Relaxed structures: R-3 ScCl3(0001) on F-43m GaSb(110)

4 cells of ScCl3(0001) on 5 of GaSb(110), with [1-210] along [001]; the film is strained by −1.8% and −3.8% in the plane and +1.6% along its normal. The learned potential PET-MAD placed the film on the substrate, for up to three pairs of terminations. DFT then relaxed up to 6 Å on each side of the interface, with the rest of the substrate held and the rest of the film rigid, and the same atoms of each slab alone.

The interface (96 Cl, 55 Ga, 55 Sb and 32 Sc atoms), relaxed in r2SCAN+rVV10:
238
Lattice="0 6.1097 0 -21.6011 0 0 0 0 60.48" pbc="T T F"
Sb -19.446 1.736 7.14
Sb -15.126 1.736 7.14
Sb -10.806 1.736 7.14
Sb -6.486 1.736 7.14
Sb -2.166 1.736 7.14
Ga -17.288 0.458 7.92
Ga -12.968 0.458 7.92
Ga -8.648 0.458 7.92
Ga -4.328 0.458 7.92
Ga -0.007 0.458 7.92
Ga -19.436 3.026 9.478
Ga -15.116 3.026 9.478
Ga -10.796 3.026 9.478
Ga -6.476 3.026 9.478
Ga -2.155 3.026 9.478
Sb -21.598 4.568 9.606
Sb -17.278 4.568 9.606
Sb -12.958 4.568 9.606
Sb -8.637 4.568 9.606
Sb -4.317 4.568 9.606
Ga -21.598 0.015 11.749
Ga -17.278 0.015 11.749
Ga -12.958 0.015 11.749
Ga -8.637 0.015 11.749
Ga -4.317 0.015 11.749
Sb -19.438 1.552 11.713
Sb -15.118 1.552 11.713
Sb -10.797 1.552 11.713
Sb -6.477 1.552 11.713
Sb -2.157 1.552 11.713
Ga -19.441 3.055 13.895
Ga -15.121 3.055 13.895
Ga -10.8 3.055 13.895
Ga -6.48 3.055 13.895
Ga -2.16 3.055 13.895
Sb -17.281 4.582 13.895
Sb -12.961 4.582 13.895
Sb -8.64 4.582 13.895
Sb -4.32 4.582 13.895
Sb 0 4.582 13.895
Ga -17.281 0 16.055
Ga -12.961 0 16.055
Ga -8.64 0 16.055
Ga -4.32 0 16.055
Ga 0 0 16.055
Sb -19.441 1.527 16.055
Sb -15.121 1.527 16.055
Sb -10.8 1.527 16.055
Sb -6.48 1.527 16.055
Sb -2.16 1.527 16.055
Ga -19.441 3.055 18.215
Ga -15.121 3.055 18.215
Ga -10.8 3.055 18.215
Ga -6.48 3.055 18.215
Ga -2.16 3.055 18.215
Sb -17.281 4.582 18.215
Sb -12.961 4.582 18.215
Sb -8.64 4.582 18.215
Sb -4.32 4.582 18.215
Sb 0 4.582 18.215
Ga -17.281 0 20.375
Ga -12.961 0 20.375
Ga -8.64 0 20.375
Ga -4.32 0 20.375
Ga 0 0 20.375
Sb -19.441 1.527 20.375
Sb -15.121 1.527 20.375
Sb -10.8 1.527 20.375
Sb -6.48 1.527 20.375
Sb -2.16 1.527 20.375
Ga -19.441 3.055 22.535
Ga -15.121 3.055 22.535
Ga -10.8 3.055 22.535
Ga -6.48 3.055 22.535
Ga -2.16 3.055 22.535
Sb -17.281 4.582 22.535
Sb -12.961 4.582 22.535
Sb -8.64 4.582 22.535
Sb -4.32 4.582 22.535
Sb 0 4.582 22.535
Ga -17.283 0.008 24.68
Ga -12.964 0.009 24.68
Ga -8.645 0.01 24.678
Ga -4.323 0.011 24.677
Ga -0.001 0.01 24.679
Sb -19.443 1.541 24.713
Sb -15.123 1.541 24.713
Sb -10.803 1.541 24.712
Sb -6.484 1.542 24.708
Sb -2.162 1.541 24.708
Sb -17.287 4.552 26.83
Sb -12.964 4.552 26.83
Sb -8.646 4.56 26.832
Sb -4.325 4.563 26.831
Sb -0.003 4.559 26.832
Ga -19.446 3.014 26.931
Ga -15.125 3.013 26.932
Ga -10.804 3.014 26.931
Ga -6.485 3.023 26.918
Ga -2.165 3.022 26.918
Ga -17.292 0.436 28.521
Ga -12.964 0.436 28.522
Ga -8.646 0.446 28.525
Ga -0.01 0.445 28.525
Ga -4.329 0.451 28.522
Sb -19.448 1.736 29.273
Sb -15.128 1.722 29.266
Sb -10.809 1.736 29.273
Sb -6.488 1.753 29.26
Sb -2.168 1.751 29.259
Cl -20.567 0.372 32.616
Cl -9.7 0.371 32.614
Cl -17.045 0.546 32.581
Cl -13.22 0.544 32.579
Cl -4.333 3.389 32.609
Cl -15.134 3.51 32.643
Cl -7.836 3.525 32.616
Cl -0.827 3.526 32.618
Cl -18.621 3.599 32.587
Cl -11.645 3.599 32.585
Cl -6.188 0.441 32.663
Cl -2.475 0.44 32.664
Sc -16.921 2.539 34.04
Sc -13.345 2.538 34.036
Sc -18.749 5.585 34.037
Sc -11.517 5.584 34.037
Sc -6.119 2.473 34.06
Sc -2.547 2.474 34.057
Sc -7.943 5.52 34.067
Sc -0.722 5.52 34.072
Cl -7.851 1.426 35.491
Cl -0.816 1.429 35.492
Cl -18.656 1.483 35.466
Cl -11.612 1.484 35.464
Cl -4.331 1.544 35.496
Cl -15.131 1.574 35.453
Cl -17.025 4.543 35.48
Cl -13.242 4.539 35.478
Cl -6.223 4.471 35.505
Cl -2.445 4.469 35.506
Cl -20.512 4.606 35.478
Cl -9.751 4.605 35.475
Cl -13.35 0.387 38.538
Cl -2.55 0.387 38.538
Cl -20.631 0.524 38.541
Cl -16.827 0.539 38.527
Cl -9.831 0.524 38.541
Cl -6.027 0.539 38.527
Cl -18.75 3.442 38.538
Cl -7.95 3.442 38.538
Cl -15.231 3.578 38.541
Cl -11.427 3.594 38.527
Cl -4.43 3.578 38.541
Cl -0.626 3.594 38.527
Sc -20.531 2.524 39.983
Sc -16.955 2.527 39.979
Sc -9.73 2.524 39.983
Sc -6.154 2.527 39.979
Sc -15.131 5.579 39.983
Sc -11.554 5.582 39.979
Sc -4.33 5.579 39.983
Sc -0.754 5.582 39.979
Cl -15.254 1.459 41.436
Cl -11.453 1.473 41.421
Cl -4.454 1.459 41.436
Cl -0.652 1.473 41.421
Cl -18.735 1.604 41.422
Cl -7.934 1.604 41.422
Cl -20.655 4.513 41.436
Cl -16.853 4.528 41.421
Cl -9.854 4.513 41.436
Cl -6.053 4.528 41.421
Cl -13.335 4.659 41.422
Cl -2.534 4.659 41.422
Cl -16.95 0.387 44.502
Cl -6.15 0.387 44.502
Cl -20.427 0.539 44.49
Cl -13.431 0.524 44.505
Cl -9.627 0.539 44.49
Cl -2.63 0.524 44.505
Cl -11.55 3.442 44.502
Cl -0.75 3.442 44.502
Cl -18.831 3.578 44.505
Cl -15.027 3.594 44.49
Cl -8.031 3.578 44.505
Cl -4.226 3.594 44.49
Sc -20.555 2.527 45.943
Sc -13.33 2.524 45.947
Sc -9.754 2.527 45.943
Sc -2.53 2.524 45.947
Sc -18.731 5.579 45.947
Sc -15.155 5.582 45.943
Sc -7.93 5.579 45.947
Sc -4.354 5.582 45.943
Cl -18.855 1.459 47.399
Cl -15.053 1.473 47.385
Cl -8.054 1.459 47.399
Cl -4.253 1.473 47.385
Cl -11.535 1.604 47.386
Cl -0.734 1.604 47.386
Cl -20.453 4.528 47.385
Cl -13.454 4.513 47.399
Cl -9.653 4.528 47.385
Cl -2.654 4.513 47.399
Cl -16.935 4.659 47.386
Cl -6.134 4.659 47.386
Cl -20.552 0.424 50.475
Cl -9.751 0.424 50.475
Cl -17.042 0.545 50.465
Cl -13.254 0.543 50.466
Cl -6.241 0.545 50.465
Cl -2.454 0.543 50.466
Cl -15.151 3.479 50.475
Cl -4.351 3.479 50.475
Cl -18.654 3.598 50.466
Cl -11.641 3.6 50.465
Cl -7.854 3.598 50.466
Cl -0.841 3.6 50.465
Sc -16.939 2.545 51.904
Sc -13.364 2.545 51.905
Sc -6.139 2.545 51.904
Sc -2.563 2.545 51.905
Sc -18.764 5.6 51.905
Sc -11.539 5.6 51.904
Sc -7.964 5.6 51.905
Sc -0.739 5.6 51.904
Cl -18.651 1.489 53.348
Cl -11.645 1.49 53.346
Cl -7.85 1.489 53.348
Cl -0.845 1.49 53.346
Cl -15.149 1.616 53.338
Cl -4.349 1.616 53.338
Cl -17.046 4.545 53.346
Cl -13.25 4.544 53.348
Cl -6.245 4.545 53.346
Cl -2.45 4.544 53.348
Cl -20.55 4.671 53.338
Cl -9.749 4.671 53.338

The strained slab of R-3 ScCl3(0001) alone (96 Cl and 32 Sc atoms), relaxed in r2SCAN+rVV10:
128
Lattice="0 6.1097 0 -21.6011 0 0 0 0 34.56" pbc="T T F"
Cl -20.531 0.377 6.914
Cl -9.731 0.377 6.914
Cl -17.028 0.504 6.904
Cl -13.23 0.504 6.906
Cl -6.228 0.504 6.904
Cl -2.43 0.504 6.906
Cl -15.131 3.432 6.914
Cl -4.331 3.432 6.914
Cl -18.631 3.559 6.906
Cl -11.628 3.559 6.904
Cl -7.83 3.559 6.906
Cl -0.828 3.559 6.904
Sc -13.343 2.504 8.348
Sc -2.543 2.504 8.348
Sc -18.743 5.558 8.348
Sc -7.943 5.558 8.348
Sc -16.919 2.503 8.351
Sc -6.118 2.503 8.351
Sc -11.518 5.558 8.351
Sc -0.718 5.558 8.351
Cl -18.638 1.447 9.788
Cl -11.625 1.45 9.788
Cl -7.838 1.447 9.788
Cl -0.824 1.45 9.788
Cl -15.129 1.568 9.778
Cl -4.329 1.568 9.778
Cl -17.025 4.504 9.788
Cl -13.238 4.502 9.788
Cl -6.224 4.504 9.788
Cl -2.437 4.502 9.788
Cl -20.529 4.622 9.778
Cl -9.729 4.622 9.778
Cl -13.348 0.38 12.846
Cl -2.548 0.38 12.846
Cl -20.629 0.516 12.849
Cl -16.825 0.532 12.835
Cl -9.829 0.516 12.849
Cl -6.025 0.532 12.835
Cl -18.748 3.435 12.846
Cl -7.948 3.435 12.846
Cl -15.229 3.571 12.849
Cl -11.425 3.587 12.835
Cl -4.428 3.571 12.849
Cl -0.624 3.587 12.835
Sc -20.529 2.517 14.291
Sc -16.953 2.52 14.287
Sc -9.728 2.517 14.291
Sc -6.152 2.52 14.287
Sc -15.129 5.572 14.291
Sc -11.552 5.575 14.287
Sc -4.328 5.572 14.291
Sc -0.752 5.575 14.287
Cl -15.252 1.452 15.744
Cl -11.451 1.466 15.729
Cl -4.452 1.452 15.744
Cl -0.65 1.466 15.729
Cl -18.733 1.597 15.73
Cl -7.933 1.597 15.73
Cl -20.653 4.506 15.744
Cl -16.851 4.521 15.729
Cl -9.852 4.506 15.744
Cl -6.051 4.521 15.729
Cl -13.333 4.652 15.73
Cl -2.532 4.652 15.73
Cl -16.948 0.38 18.81
Cl -6.148 0.38 18.81
Cl -20.425 0.532 18.799
Cl -13.429 0.516 18.813
Cl -9.625 0.532 18.799
Cl -2.628 0.516 18.813
Cl -11.548 3.435 18.81
Cl -0.748 3.435 18.81
Cl -18.829 3.571 18.813
Cl -15.025 3.587 18.799
Cl -8.029 3.571 18.813
Cl -4.224 3.587 18.799
Sc -20.553 2.52 20.251
Sc -13.328 2.517 20.255
Sc -9.752 2.52 20.251
Sc -2.528 2.517 20.255
Sc -18.729 5.572 20.255
Sc -15.152 5.575 20.251
Sc -7.928 5.572 20.255
Sc -4.352 5.575 20.251
Cl -18.853 1.452 21.707
Cl -15.051 1.466 21.693
Cl -8.052 1.452 21.707
Cl -4.251 1.466 21.693
Cl -11.533 1.597 21.694
Cl -0.732 1.597 21.694
Cl -20.451 4.521 21.693
Cl -13.452 4.506 21.707
Cl -9.651 4.521 21.693
Cl -2.652 4.506 21.707
Cl -16.933 4.652 21.694
Cl -6.132 4.652 21.694
Cl -20.55 0.417 24.783
Cl -9.749 0.417 24.783
Cl -17.04 0.538 24.773
Cl -13.252 0.536 24.774
Cl -6.239 0.538 24.773
Cl -2.452 0.536 24.774
Cl -15.149 3.472 24.783
Cl -4.349 3.472 24.783
Cl -18.652 3.591 24.774
Cl -11.639 3.593 24.773
Cl -7.852 3.591 24.774
Cl -0.839 3.593 24.773
Sc -16.937 2.538 26.212
Sc -13.362 2.538 26.213
Sc -6.137 2.538 26.212
Sc -2.561 2.538 26.213
Sc -18.762 5.593 26.213
Sc -11.537 5.593 26.212
Sc -7.962 5.593 26.213
Sc -0.737 5.593 26.212
Cl -15.148 1.609 27.646
Cl -4.347 1.609 27.646
Cl -20.548 4.664 27.646
Cl -9.747 4.664 27.646
Cl -18.649 1.482 27.655
Cl -11.643 1.483 27.654
Cl -7.848 1.482 27.655
Cl -0.843 1.483 27.654
Cl -17.044 4.537 27.654
Cl -13.248 4.537 27.655
Cl -6.243 4.537 27.654
Cl -2.448 4.537 27.655
